Relaxed structures: Fm-3m TiN(100) on P63/mmc Co(0001)

3 cells of TiN(100) on 5 of Co(0001), with [001] along [1-100]; the film is strained by +0.9% and −2.9% in the plane and +0.6% along its normal. The learned potential PET-MAD placed the film on the substrate, for up to three pairs of terminations. DFT then relaxed up to 6 Å on each side of the interface, with the rest of the substrate held and the rest of the film rigid, and the same atoms of each slab alone.

The strained slab of Fm-3m TiN(100) alone (18 N and 18 Ti atoms), relaxed in r2SCAN+rVV10:
36
Lattice="0 4.2717 0 -6.1656 -2.1358 0 0 0 24" pbc="T T F"
N -5.047 0.12 6.652
N -0.936 0.12 6.652
N -2.992 2.256 6.652
Ti -2.992 0.12 6.832
Ti -5.047 2.256 6.832
Ti -0.936 2.256 6.832
N -2.991 0.12 8.812
N -5.047 2.256 8.812
N -0.936 2.256 8.812
Ti -5.047 0.12 8.861
Ti -0.936 0.12 8.861
Ti -2.992 2.256 8.861
Ti -2.991 0.12 10.911
Ti -5.047 2.256 10.91
Ti -0.936 2.256 10.911
N -5.047 0.12 10.973
N -0.936 0.12 10.973
N -2.991 2.256 10.973
N -2.991 0.12 13.047
N -5.046 2.256 13.047
N -0.936 2.256 13.047
Ti -5.047 0.121 13.08
Ti -0.936 0.121 13.08
Ti -2.992 2.257 13.08
N -5.047 0.118 15.186
Ti -2.994 0.118 15.164
N -0.937 0.118 15.186
Ti -5.049 2.254 15.164
N -2.992 2.254 15.186
Ti -0.939 2.254 15.164
Ti -5.047 0.117 17.177
Ti -0.937 0.117 17.177
Ti -2.992 2.253 17.177
N -2.991 0.121 17.374
N -5.046 2.256 17.374
N -0.936 2.256 17.374
